Relaxed structures from a DFT study of these cases:
- tetrakis(dimethylamido)hafnium adsorbed on a full inhibitor layer of pivalic acid (bound by tBuCOOH → C5H9O2* + ½ H2; 3.4 per nm²) on bare Cu(111)
- the reaction Hf(NMe2)4 → C8H23HfN4* + H* (by C-H scission; Hf(NMe2)4 = tetrakis(dimethylamido)hafnium) at a full inhibitor layer of pivalic acid (bound by tBuCOOH → C5H9O2* + ½ H2; 3.4 per nm²) on bare Cu(111)
- the reaction [C5H9O2]* + Hf(NMe2)4 → NMe2* + [C5H9O2]Hf(NMe2)3* (Hf(NMe2)4 = tetrakis(dimethylamido)hafnium) at a full inhibitor layer of pivalic acid (bound by tBuCOOH → C5H9O2* + ½ H2; 3.4 per nm²) on bare Cu(111)
- the reaction Hf(NMe2)4 → Hf(NMe2)3* + NMe2* (Hf(NMe2)4 = tetrakis(dimethylamido)hafnium) at a full inhibitor layer of pivalic acid (bound by tBuCOOH → C5H9O2* + ½ H2; 3.4 per nm²) on bare Cu(111)
- tetrakis(dimethylamido)hafnium adsorbed on a full inhibitor layer of pivalic acid (bound by tBuCOOH → C5H9O2* + ½ H2; 3.4 per nm²), less one molecule per cell, on bare Cu(111)
- the reaction Hf(NMe2)4 → C8H23HfN4* + H* (by C-H scission; Hf(NMe2)4 = tetrakis(dimethylamido)hafnium) at a full inhibitor layer of pivalic acid (bound by tBuCOOH → C5H9O2* + ½ H2; 3.4 per nm²), less one molecule per cell, on bare Cu(111)
- the reaction [C5H9O2]* + Hf(NMe2)4 → NMe2* + [C5H9O2]Hf(NMe2)3* (Hf(NMe2)4 = tetrakis(dimethylamido)hafnium) at a full inhibitor layer of pivalic acid (bound by tBuCOOH → C5H9O2* + ½ H2; 3.4 per nm²), less one molecule per cell, on bare Cu(111)

They can include metastable forms and reference structures, such as a clean host or a free molecule. Learned potentials proposed many of the starting structures, and made any amorphous part.

A slab (C28Cu108H60HfN4O8), relaxed in r2SCAN+rVV10 with the first 54 atoms held:
209
Lattice="13.0813 0 0 -6.5407 11.3288 0 0 0 27.5" pbc="T T F"
Cu 2.907 0 6
Cu 7.267 0 6
Cu 11.628 0 6
Cu 0.727 1.259 6
Cu 5.087 1.259 6
Cu 9.448 1.259 6
Cu -1.454 2.518 6
Cu 2.907 2.518 6
Cu 7.267 2.518 6
Cu 0.727 3.776 6
Cu 5.087 3.776 6
Cu 9.448 3.776 6
Cu -1.454 5.035 6
Cu 2.907 5.035 6
Cu 7.267 5.035 6
Cu -3.634 6.294 6
Cu 0.727 6.294 6
Cu 5.087 6.294 6
Cu -1.454 7.553 6
Cu 2.907 7.553 6
Cu 7.267 7.553 6
Cu -3.634 8.811 6
Cu 0.727 8.811 6
Cu 5.087 8.811 6
Cu -5.814 10.07 6
Cu -1.453 10.07 6
Cu 2.907 10.07 6
Cu 1.454 0 8.055
Cu 5.814 0 8.055
Cu 10.174 0 8.055
Cu -0.727 1.259 8.055
Cu 3.634 1.259 8.055
Cu 7.994 1.259 8.055
Cu 1.454 2.518 8.055
Cu 5.814 2.518 8.055
Cu 10.174 2.518 8.055
Cu -0.727 3.776 8.055
Cu 3.634 3.776 8.055
Cu 7.994 3.776 8.055
Cu -2.907 5.035 8.055
Cu 1.454 5.035 8.055
Cu 5.814 5.035 8.055
Cu -0.727 6.294 8.055
Cu 3.634 6.294 8.055
Cu 7.994 6.294 8.055
Cu -2.907 7.553 8.055
Cu 1.454 7.553 8.055
Cu 5.814 7.553 8.055
Cu -5.087 8.811 8.055
Cu -0.727 8.811 8.055
Cu 3.634 8.811 8.055
Cu -2.907 10.07 8.055
Cu 1.454 10.07 8.055
Cu 5.814 10.07 8.055
Cu 13.066 0.008 10.13
Cu 2.163 1.256 10.114
Cu 6.542 1.265 10.102
Cu 10.911 1.272 10.124
Cu 4.341 2.522 10.132
Cu 8.7 2.487 10.141
Cu 2.163 3.745 10.143
Cu 6.53 3.747 10.131
Cu 10.903 3.742 10.101
Cu 0.001 5 10.091
Cu 4.369 5.004 10.11
Cu 8.719 5.019 10.07
Cu -2.19 6.289 10.066
Cu 2.175 6.278 10.078
Cu 6.527 6.281 10.076
Cu -0.005 7.547 10.097
Cu 4.347 7.538 10.072
Cu 8.712 7.546 10.077
Cu -2.18 8.823 10.122
Cu 2.162 8.816 10.139
Cu 6.526 8.8 10.071
Cu -0.018 10.04 10.123
Cu -4.373 10.059 10.07
Cu 4.354 10.055 10.067
Cu -2.173 11.31 10.104
Cu 2.181 11.31 10.073
Cu -0.006 2.501 10.194
Cu 5.09 1.23 12.081
Cu 9.421 3.788 12.093
Cu -1.498 5.07 12.051
Cu 2.918 5.062 12.095
Cu 7.288 5.071 12.072
Cu 0.728 6.279 12.079
Cu 5.096 6.31 12.115
Cu 9.43 6.294 12.115
Cu -1.49 7.527 12.098
Cu 2.933 7.527 12.118
Cu 7.262 7.539 12.117
Cu -3.666 8.78 12.126
Cu 5.087 8.773 12.106
Cu 7.254 10.008 12.088
Cu -3.645 11.256 12.063
Cu 0.731 11.311 12.055
Cu 5.053 11.277 12.147
Cu 0.699 1.188 12.22
Cu 9.447 1.218 12.153
Cu 2.906 2.485 12.185
Cu 0.732 3.798 12.204
Cu 5.089 3.786 12.208
Cu 0.727 8.751 12.195
Cu 2.915 10.044 12.172
Cu 7.277 2.478 12.253
Cu 11.592 2.54 12.278
Cu -1.479 10.048 12.26
H 3.607 11.31 13.124
O 2.934 2.137 14.127
O 0.959 1.074 14.203
O -1.493 3.15 14.239
O 5.392 4.017 14.161
O 0.522 4.134 14.152
O 0.583 8.761 14.174
O -1.034 10.313 14.226
O 7.197 2.688 14.258
H 5.804 10.791 14.471
C 2.026 1.508 14.727
C 6.42 3.564 14.733
C -0.587 3.897 14.709
C -0.069 9.684 14.739
H 7.063 8.93 14.786
H -2.468 5.737 14.853
H 7.636 5.922 14.88
H -0.918 6.59 14.886
H 5.715 7.792 14.892
H 8.791 4.621 15.157
C 5.273 10.589 15.4
H 2.078 11.236 15.358
C -1.604 5.976 15.476
C 6.335 8.489 15.471
H -3.014 10.804 15.531
C 7.981 5.189 15.616
H 2.449 9.523 15.563
H 11.123 0.013 15.772
H -4.704 10.381 15.835
H 5.275 5.731 15.912
H 6.337 0.798 15.966
C 6.847 4.245 16.044
C -0.898 4.703 15.983
H 1.028 5.691 16.032
C 1.92 10.368 16.007
N 5.471 9.506 16.072
C 0.422 10.069 16.139
C 2.274 1.145 16.195
H 4.292 1.939 16.192
H 6.861 7.924 16.243
C -3.868 10.99 16.186
H -1.948 6.57 16.328
H 10.372 3.579 16.381
H 8.38 5.721 16.486
H 0.188 0.738 16.554
H 8.122 2.582 16.607
C 5.701 5.047 16.645
C 0.379 5.131 16.705
H 0.65 7.976 16.672
C -0.292 11.299 16.669
C 3.378 2.021 16.777
H 3.07 3.069 16.759
H -1.347 11.102 16.838
C -1.827 3.928 16.915
C 0.995 1.313 17.005
H 0.683 2.356 17.038
H 4.902 4.387 16.985
H 2.343 10.59 16.992
C 7.382 3.242 17.063
H 0.947 4.28 17.083
C 0.184 8.877 17.068
H 2.952 7.906 17.219
H -0.887 8.685 17.179
H -3.611 10.67 17.201
H -1.321 3.058 17.338
H 3.264 6.186 17.438
H 6.575 2.629 17.468
H 6.063 5.62 17.503
H 6.697 0.273 17.62
H 0.116 5.766 17.557
H -2.146 4.57 17.742
H 3.585 1.731 17.812
H 7.853 3.779 17.893
H 1.153 0.968 18.031
C 3.145 7.132 17.978
H 11.736 0.719 18.146
H 10.028 1.175 18.107
H 0.596 9.087 18.06
Hf 5.092 9.224 18.235
H 7.335 7.484 18.336
H -4.378 8.606 18.418
H 2.244 7.066 18.602
C 10.797 0.673 18.711
N 4.326 7.459 18.764
C 7.795 8.275 18.94
N 3.894 10.626 19.01
N 6.867 9.372 19.164
H 1.837 11.016 19.274
H 4.74 5.478 19.36
H 10.946 1.262 19.627
H -4.729 10.772 19.7
C 4.615 6.481 19.787
C 2.68 10.534 19.79
H 8.098 7.811 19.89
H 2.421 9.489 19.968
C -5.675 10.358 20.074
H -6.378 11.182 20.208
H 5.53 6.748 20.318
H 3.798 6.427 20.52
H 2.795 11.031 20.763
H -5.473 9.919 21.061

A slab (C28Cu108H60HfN4O8), relaxed in r2SCAN+rVV10 with the first 54 atoms held:
209
Lattice="13.0813 0 0 -6.5407 11.3288 0 0 0 27.5" pbc="T T F"
Cu 2.907 0 6
Cu 7.267 0 6
Cu 11.628 0 6
Cu 0.727 1.259 6
Cu 5.087 1.259 6
Cu 9.448 1.259 6
Cu -1.454 2.518 6
Cu 2.907 2.518 6
Cu 7.267 2.518 6
Cu 0.727 3.776 6
Cu 5.087 3.776 6
Cu 9.448 3.776 6
Cu -1.454 5.035 6
Cu 2.907 5.035 6
Cu 7.267 5.035 6
Cu -3.634 6.294 6
Cu 0.727 6.294 6
Cu 5.087 6.294 6
Cu -1.454 7.553 6
Cu 2.907 7.553 6
Cu 7.267 7.553 6
Cu -3.634 8.811 6
Cu 0.727 8.811 6
Cu 5.087 8.811 6
Cu -5.814 10.07 6
Cu -1.453 10.07 6
Cu 2.907 10.07 6
Cu 1.454 0 8.055
Cu 5.814 0 8.055
Cu 10.174 0 8.055
Cu -0.727 1.259 8.055
Cu 3.634 1.259 8.055
Cu 7.994 1.259 8.055
Cu 1.454 2.518 8.055
Cu 5.814 2.518 8.055
Cu 10.174 2.518 8.055
Cu -0.727 3.776 8.055
Cu 3.634 3.776 8.055
Cu 7.994 3.776 8.055
Cu -2.907 5.035 8.055
Cu 1.454 5.035 8.055
Cu 5.814 5.035 8.055
Cu -0.727 6.294 8.055
Cu 3.634 6.294 8.055
Cu 7.994 6.294 8.055
Cu -2.907 7.553 8.055
Cu 1.454 7.553 8.055
Cu 5.814 7.553 8.055
Cu -5.087 8.811 8.055
Cu -0.727 8.811 8.055
Cu 3.634 8.811 8.055
Cu -2.907 10.07 8.055
Cu 1.454 10.07 8.055
Cu 5.814 10.07 8.055
Cu 2.17 1.23 10.064
Cu 10.877 1.246 10.062
Cu 0 2.506 10.088
Cu 4.378 2.516 10.082
Cu 8.678 2.514 10.126
Cu 2.171 3.764 10.106
Cu 10.886 3.772 10.064
Cu 0.003 5.007 10.093
Cu 4.352 5.012 10.092
Cu 8.7 5.031 10.1
Cu -2.189 6.295 10.072
Cu 2.187 6.254 10.117
Cu 6.567 6.273 10.141
Cu -0.006 7.539 10.072
Cu 4.349 7.539 10.067
Cu 8.709 7.553 10.135
Cu 2.159 8.804 10.07
Cu 6.531 8.781 10.091
Cu -4.361 10.026 10.104
Cu -0.024 10.083 10.144
Cu 4.343 10.059 10.067
Cu -2.167 11.301 10.118
Cu 2.146 11.315 10.105
Cu 6.524 11.315 10.073
Cu 6.566 1.266 10.176
Cu 6.535 3.767 10.216
Cu -2.183 8.825 10.177
Cu 2.875 2.417 12.026
Cu 11.588 2.489 12.045
Cu 5.072 6.335 12.035
Cu 0.693 1.214 12.107
Cu 5.076 1.249 12.09
Cu 9.44 1.255 12.095
Cu 9.458 3.759 12.082
Cu -1.454 5.023 12.087
Cu -3.585 6.277 12.094
Cu 0.712 6.261 12.116
Cu -1.417 7.503 12.115
Cu 2.883 7.552 12.088
Cu 0.728 8.76 12.078
Cu 5.03 8.83 12.094
Cu 2.906 10.048 12.099
Cu 7.22 10.095 12.066
Cu -3.648 11.292 12.089
Cu 5.046 11.317 12.092
Cu 0.688 3.749 12.167
Cu 5.054 3.795 12.192
Cu 2.835 5.006 12.218
Cu 7.318 5.06 12.249
Cu 7.232 7.582 12.205
Cu -3.616 8.775 12.229
Cu 0.757 11.313 12.228
Cu -1.432 10.054 12.34
Cu 7.256 2.544 12.433
N 3.919 4.36 13.737
H 10.957 3.311 13.987
H 4.63 6.358 14.027
H 3.083 2.421 14.084
O 7.038 8.246 14.11
O 0.502 2.633 14.161
O 7.658 5.114 14.218
O -3.859 8.728 14.202
O 0.823 11.151 14.19
H 2.668 7.627 14.431
O -1.171 10.145 14.365
H 11.762 0.873 14.462
O 7.129 2.972 14.576
C 3.606 3.233 14.613
C 4.397 5.437 14.591
H 0.913 0.017 14.699
H 0.918 7.691 14.692
C -5.029 8.753 14.673
H -1.099 6.443 14.885
C -0.156 10.712 14.858
H 4.526 2.814 15.03
C 7.36 4.143 14.978
C 10.774 3.388 15.069
H 5.31 5.156 15.108
H -3.925 11.108 15.104
H 9.781 2.977 15.241
C 0.058 3.084 15.218
C 1.886 7.882 15.172
H -2.289 4.445 15.325
H 3.633 5.7 15.335
H 1.964 8.967 15.336
H 2.946 3.542 15.435
C 11.599 1.1 15.521
H -1.752 7.944 15.531
C -4.943 11.032 15.49
H -2.727 6.475 15.553
C -1.709 6.864 15.701
H 5.686 9.639 15.749
H 10.563 0.845 15.757
C -1.248 2.573 15.821
O 0.629 4.098 15.805
C -5.227 9.589 15.947
H 12.253 0.473 16.114
H 5.087 1.336 16.065
H 7.765 1.309 16.146
H 6.336 6.426 16.213
H 1.488 0.394 16.333
H 8.084 6.479 16.258
N 2.041 7.126 16.394
C -0.128 10.968 16.379
C 7.287 4.484 16.509
H 4.121 7.494 16.485
C 6.445 9.439 16.506
H -2.277 11.173 16.509
H -3.199 9.208 16.581
H 2.021 11.125 16.587
C 5.149 0.448 16.692
C 7.212 5.995 16.694
C 7.673 0.41 16.754
H 5.134 4.141 16.816
H 9.434 4.508 16.894
H 6.288 8.428 16.879
H -1.055 9.084 16.913
Hf 0.694 5.716 16.992
N -1.167 6.472 16.996
C -4.199 9.21 17.009
H 6.159 2.731 17.096
H 8.684 2.919 17.122
C 3.224 7.556 17.116
H 0.7 9.063 17.075
C 6.098 3.809 17.198
C 8.542 3.992 17.238
C -0.191 9.678 17.192
C -1.31 2.797 17.332
H 6.303 10.128 17.344
H -4.405 8.226 17.428
H 3.136 8.607 17.436
H -1.335 3.858 17.596
H 5.154 0.758 17.74
H 10.863 2.343 17.732
H 7.638 0.682 17.814
H -0.457 2.326 17.827
H 7.173 6.228 17.763
H -4.227 9.938 17.826
H -3.034 6.358 17.969
H 3.393 6.938 18
C -2.025 6.757 18.127
H 6.134 4.053 18.264
H 8.425 4.202 18.305
H -2.128 7.832 18.321
H -0.288 9.938 18.251
H 1.791 3.202 18.673
N 1.241 5.213 18.851
H -1.623 6.29 19.03
H 0.85 7.237 19.291
C 1.722 3.982 19.434
C 1.188 6.318 19.791
H 2.722 4.111 19.872
H 1.056 3.621 20.23
H 2.175 6.531 20.223
H 0.49 6.122 20.616

A slab (C28Cu108H60HfN4O8), relaxed in r2SCAN+rVV10 with the first 54 atoms held:
209
Lattice="13.0813 0 0 -6.5407 11.3288 0 0 0 27.5" pbc="T T F"
Cu 2.907 0 6
Cu 7.267 0 6
Cu 11.628 0 6
Cu 0.727 1.259 6
Cu 5.087 1.259 6
Cu 9.448 1.259 6
Cu -1.454 2.518 6
Cu 2.907 2.518 6
Cu 7.267 2.518 6
Cu 0.727 3.776 6
Cu 5.087 3.776 6
Cu 9.448 3.776 6
Cu -1.454 5.035 6
Cu 2.907 5.035 6
Cu 7.267 5.035 6
Cu -3.634 6.294 6
Cu 0.727 6.294 6
Cu 5.087 6.294 6
Cu -1.454 7.553 6
Cu 2.907 7.553 6
Cu 7.267 7.553 6
Cu -3.634 8.811 6
Cu 0.727 8.811 6
Cu 5.087 8.811 6
Cu -5.814 10.07 6
Cu -1.453 10.07 6
Cu 2.907 10.07 6
Cu 1.454 0 8.055
Cu 5.814 0 8.055
Cu 10.174 0 8.055
Cu -0.727 1.259 8.055
Cu 3.634 1.259 8.055
Cu 7.994 1.259 8.055
Cu 1.454 2.518 8.055
Cu 5.814 2.518 8.055
Cu 10.174 2.518 8.055
Cu -0.727 3.776 8.055
Cu 3.634 3.776 8.055
Cu 7.994 3.776 8.055
Cu -2.907 5.035 8.055
Cu 1.454 5.035 8.055
Cu 5.814 5.035 8.055
Cu -0.727 6.294 8.055
Cu 3.634 6.294 8.055
Cu 7.994 6.294 8.055
Cu -2.907 7.553 8.055
Cu 1.454 7.553 8.055
Cu 5.814 7.553 8.055
Cu -5.087 8.811 8.055
Cu -0.727 8.811 8.055
Cu 3.634 8.811 8.055
Cu -2.907 10.07 8.055
Cu 1.454 10.07 8.055
Cu 5.814 10.07 8.055
Cu 4.362 -0.001 10.1
Cu 2.17 1.245 10.073
Cu 10.89 1.256 10.082
Cu -0.006 2.513 10.083
Cu 4.374 2.491 10.148
Cu 8.685 2.518 10.128
Cu 2.189 3.781 10.114
Cu 10.887 3.763 10.101
Cu 0.004 5.026 10.08
Cu 4.352 5.004 10.107
Cu 8.718 5.025 10.08
Cu -2.179 6.279 10.085
Cu 2.198 6.257 10.134
Cu 6.55 6.272 10.103
Cu 0.002 7.54 10.082
Cu 4.352 7.546 10.069
Cu 8.709 7.548 10.13
Cu -2.212 8.791 10.12
Cu 2.172 8.807 10.082
Cu 6.537 8.789 10.091
Cu -4.359 10.034 10.103
Cu 0.001 10.073 10.097
Cu 4.352 10.073 10.076
Cu 2.155 11.327 10.113
Cu 6.528 11.323 10.072
Cu 6.534 1.251 10.178
Cu 6.511 3.752 10.158
Cu 5.07 6.337 12.039
Cu 11.612 0.002 12.126
Cu 0.683 1.253 12.121
Cu 9.478 1.252 12.111
Cu 2.827 2.454 12.078
Cu 11.629 2.507 12.139
Cu 0.702 3.763 12.119
Cu 9.504 3.779 12.13
Cu -1.422 5.022 12.119
Cu 7.274 5.042 12.106
Cu -3.565 6.305 12.088
Cu 0.735 6.268 12.123
Cu -1.421 7.523 12.128
Cu 2.902 7.567 12.108
Cu 7.249 7.553 12.147
Cu 0.734 8.764 12.106
Cu 5.056 8.833 12.101
Cu -1.462 10.013 12.072
Cu 2.931 10.05 12.114
Cu 7.222 10.106 12.068
Cu -3.683 11.313 12.086
Cu 5.042 1.201 12.23
Cu 7.252 2.493 12.238
Cu 5.042 3.771 12.232
Cu 0.769 11.273 12.192
Cu 2.892 5.043 12.305
Cu -3.632 8.806 12.278
N 4.036 4.407 13.84
O 8.314 4.758 13.82
H 5.143 6.228 14.113
O 7.119 7.716 14.1
O 0.585 11.122 14.133
O 5.091 0.738 14.16
H 2.916 2.624 14.203
O 7.359 2.786 14.244
O -4.134 9.003 14.224
C 7.98 3.808 14.617
H 1.997 6.26 14.595
C 6.045 0.111 14.705
C 3.444 3.423 14.748
C 4.756 5.365 14.678
C 7.863 8.549 14.692
H -0.146 5.105 14.802
H 1.173 7.806 14.768
H 6.287 10.685 14.91
H -0.994 6.642 15.022
H 5.62 4.891 15.165
C 1.636 6.987 15.348
H -0.451 8.891 15.29
H -2.139 9.431 15.306
H 4.216 2.932 15.353
H 10.468 3.346 15.386
H 2.714 3.904 15.418
H -5.154 11.144 15.395
H 4.105 5.768 15.467
C -0.446 5.852 15.562
H 5.286 8.523 15.732
C -6.049 10.604 15.709
H 9.623 5.742 15.766
H 9.472 1.981 15.923
H 2.505 7.397 15.867
C -1.198 9.444 15.86
C 7.355 9.131 16.012
C 9.723 3.026 16.121
C 8.467 3.915 16.056
C -0.709 10.883 16.111
H -1.14 5.357 16.246
H 3.84 0.389 16.311
H 7.956 6.007 16.266
N 0.707 6.375 16.264
C 8.823 5.358 16.401
H 1.338 10.216 16.366
C 6.085 8.423 16.47
H 6.254 7.358 16.636
H 6.624 11.08 16.601
H 7.034 2.423 16.688
H -1.34 8.931 16.814
H -3.761 9.603 16.81
C 4.772 0.339 16.875
C 0.602 10.825 16.892
H 7.572 0.487 17.046
C 7.4 3.393 17.016
H 5.098 1.362 17.077
H 10.173 3.106 17.114
H 6.549 4.077 17.074
C -4.649 9.041 17.093
H 1.66 1.772 17.152
H -4.355 8.005 17.275
H 9.141 5.413 17.445
H 5.748 8.865 17.412
H -0.87 1.743 17.606
H 3.45 8.607 17.653
H -1.967 11.181 17.834
H 0.41 10.383 17.873
H 7.821 3.292 18.02
H -5.037 9.448 18.03
H -2.004 6.694 18.108
H 1.759 8.665 18.144
C 1.82 1.56 18.212
H 1.862 0.476 18.333
O -0.235 4.25 18.278
Hf 0.92 6.144 18.285
H 4.805 6.547 18.384
H 2.78 1.982 18.509
C 2.755 8.32 18.453
C -0.663 1.554 18.66
N 2.748 6.89 18.695
H 12.419 0.474 18.825
H -2.166 8.303 18.822
C 0.715 3.629 18.855
C -1.812 7.278 19.013
C 0.684 2.135 19.074
C 4.021 6.382 19.137
H 11.606 1.988 19.244
O 1.735 4.302 19.211
H 3.95 5.312 19.331
N -0.406 7.252 19.359
H 3.024 8.888 19.357
H -2.438 6.86 19.816
H 4.353 6.879 20.061
H -0.374 9.159 20.277
C -0.116 8.109 20.488
C 0.969 1.851 20.553
H 1.007 0.771 20.712
H 0.945 8.065 20.742
H 1.922 2.283 20.855
H 0.184 2.261 21.192
H -0.688 7.809 21.378

A slab (C20Cu108H36O8), relaxed in r2SCAN+rVV10 with the first 54 atoms held:
172
Lattice="13.0813 0 0 -6.5407 11.3288 0 0 0 25" pbc="T T F"
Cu 2.907 0 6
Cu 7.267 0 6
Cu 11.628 0 6
Cu 0.727 1.259 6
Cu 5.087 1.259 6
Cu 9.448 1.259 6
Cu -1.454 2.518 6
Cu 2.907 2.518 6
Cu 7.267 2.518 6
Cu 0.727 3.776 6
Cu 5.087 3.776 6
Cu 9.448 3.776 6
Cu -1.454 5.035 6
Cu 2.907 5.035 6
Cu 7.267 5.035 6
Cu -3.634 6.294 6
Cu 0.727 6.294 6
Cu 5.087 6.294 6
Cu -1.454 7.553 6
Cu 2.907 7.553 6
Cu 7.267 7.553 6
Cu -3.634 8.811 6
Cu 0.727 8.811 6
Cu 5.087 8.811 6
Cu -5.814 10.07 6
Cu -1.453 10.07 6
Cu 2.907 10.07 6
Cu 1.454 0 8.056
Cu 5.814 0 8.056
Cu 10.174 0 8.056
Cu -0.727 1.259 8.056
Cu 3.634 1.259 8.056
Cu 7.994 1.259 8.056
Cu 1.454 2.518 8.056
Cu 5.814 2.518 8.056
Cu 10.174 2.518 8.056
Cu -0.727 3.776 8.056
Cu 3.634 3.776 8.056
Cu 7.994 3.776 8.056
Cu -2.907 5.035 8.056
Cu 1.454 5.035 8.056
Cu 5.814 5.035 8.056
Cu -0.727 6.294 8.056
Cu 3.634 6.294 8.056
Cu 7.994 6.294 8.056
Cu -2.907 7.553 8.056
Cu 1.454 7.553 8.056
Cu 5.814 7.553 8.056
Cu -5.087 8.811 8.056
Cu -0.727 8.811 8.056
Cu 3.634 8.811 8.056
Cu -2.907 10.07 8.056
Cu 1.454 10.07 8.056
Cu 5.814 10.07 8.056
Cu 2.169 1.246 10.083
Cu 10.889 1.25 10.077
Cu -0.013 2.509 10.078
Cu 4.367 2.476 10.123
Cu 8.697 2.512 10.118
Cu -2.181 3.779 10.138
Cu 2.177 3.767 10.078
Cu 6.539 3.753 10.11
Cu -0.006 5.036 10.133
Cu 4.353 5.016 10.073
Cu 8.715 5.027 10.085
Cu -2.17 6.257 10.121
Cu 2.157 6.284 10.113
Cu 6.546 6.276 10.118
Cu -0.001 7.532 10.099
Cu 4.358 7.538 10.079
Cu 8.704 7.55 10.13
Cu -2.217 8.788 10.115
Cu 2.177 8.803 10.087
Cu 6.538 8.785 10.098
Cu -4.361 10.039 10.111
Cu -0.006 10.069 10.088
Cu 4.357 10.065 10.079
Cu -2.186 11.325 10.1
Cu 2.155 11.319 10.107
Cu 6.532 11.32 10.077
Cu 6.53 1.245 10.164
Cu 2.854 0.005 12.098
Cu 0.704 1.244 12.128
Cu 9.479 1.239 12.101
Cu 2.871 2.506 12.119
Cu 11.628 2.469 12.118
Cu 0.739 3.718 12.087
Cu 5.04 3.772 12.106
Cu 9.475 3.765 12.124
Cu 2.902 5.007 12.111
Cu 7.244 5.031 12.121
Cu -3.595 6.31 12.085
Cu 5.038 6.262 12.1
Cu -1.452 7.556 12.111
Cu 2.93 7.555 12.114
Cu 0.74 8.801 12.088
Cu 5.063 8.806 12.111
Cu -1.474 10.031 12.065
Cu 2.94 10.042 12.114
Cu 7.223 10.097 12.081
Cu 5.078 11.313 12.13
Cu 5.028 1.227 12.238
Cu 7.227 2.487 12.195
Cu 0.749 6.319 12.201
Cu 7.226 7.53 12.165
Cu 0.771 11.283 12.182
Cu -1.428 5.017 12.265
Cu -3.653 8.815 12.275
O 8.41 4.643 13.787
O 5.07 0.632 14.129
O 7.138 7.669 14.117
O 0.592 11.081 14.119
O 7.295 2.753 14.181
O -0.922 4.688 14.195
O 0.727 6.202 14.163
O -4.172 9.036 14.218
C 7.987 3.717 14.575
C 6.033 0.02 14.68
C 0.073 5.272 14.718
C 7.858 8.525 14.707
H 1.899 3.331 15.079
H 6.244 10.645 15.087
H -1.992 9.206 15.193
H -0.271 8.769 15.322
H 2.67 4.904 15.352
H 10.28 2.757 15.53
H -5.176 11.09 15.509
H 9.977 5.257 15.749
C 1.986 4.169 15.779
H 5.314 8.391 15.801
C -1.096 9.29 15.814
C -6.052 10.531 15.842
H 8.947 1.657 15.928
H -0.432 2.89 16.047
C 8.418 3.768 16.03
C 0.61 4.794 16.069
C 7.372 9.047 16.063
C -0.73 10.766 16.075
H 3.75 0.103 16.207
C 9.417 2.607 16.183
H 8.396 5.928 16.154
C 9.082 5.103 16.353
H 1.38 10.352 16.378
H 1.422 6.755 16.548
C 6.127 8.292 16.522
H 6.677 2.626 16.638
H 6.334 7.228 16.648
C -0.302 3.752 16.703
H 2.415 3.786 16.708
C 4.67 0.156 16.788
H 6.485 4.373 16.823
H -1.294 8.795 16.768
H -3.697 9.436 16.769
H 6.666 10.966 16.777
H 4.906 1.211 16.941
C 7.192 3.544 16.917
H -1.287 4.167 16.915
C 0.55 10.819 16.908
C 0.776 6.001 16.998
H 7.368 0.518 17.148
C -4.596 8.926 17.104
H 9.775 2.562 17.215
H -0.191 6.461 17.217
H -4.347 7.881 17.299
H 9.36 5.127 17.41
H 5.793 8.694 17.482
H 0.136 3.41 17.643
H 0.39 10.285 17.848
H -2.043 11.027 17.765
H 1.219 5.677 17.942
H 7.501 3.474 17.962
H -4.924 9.378 18.042
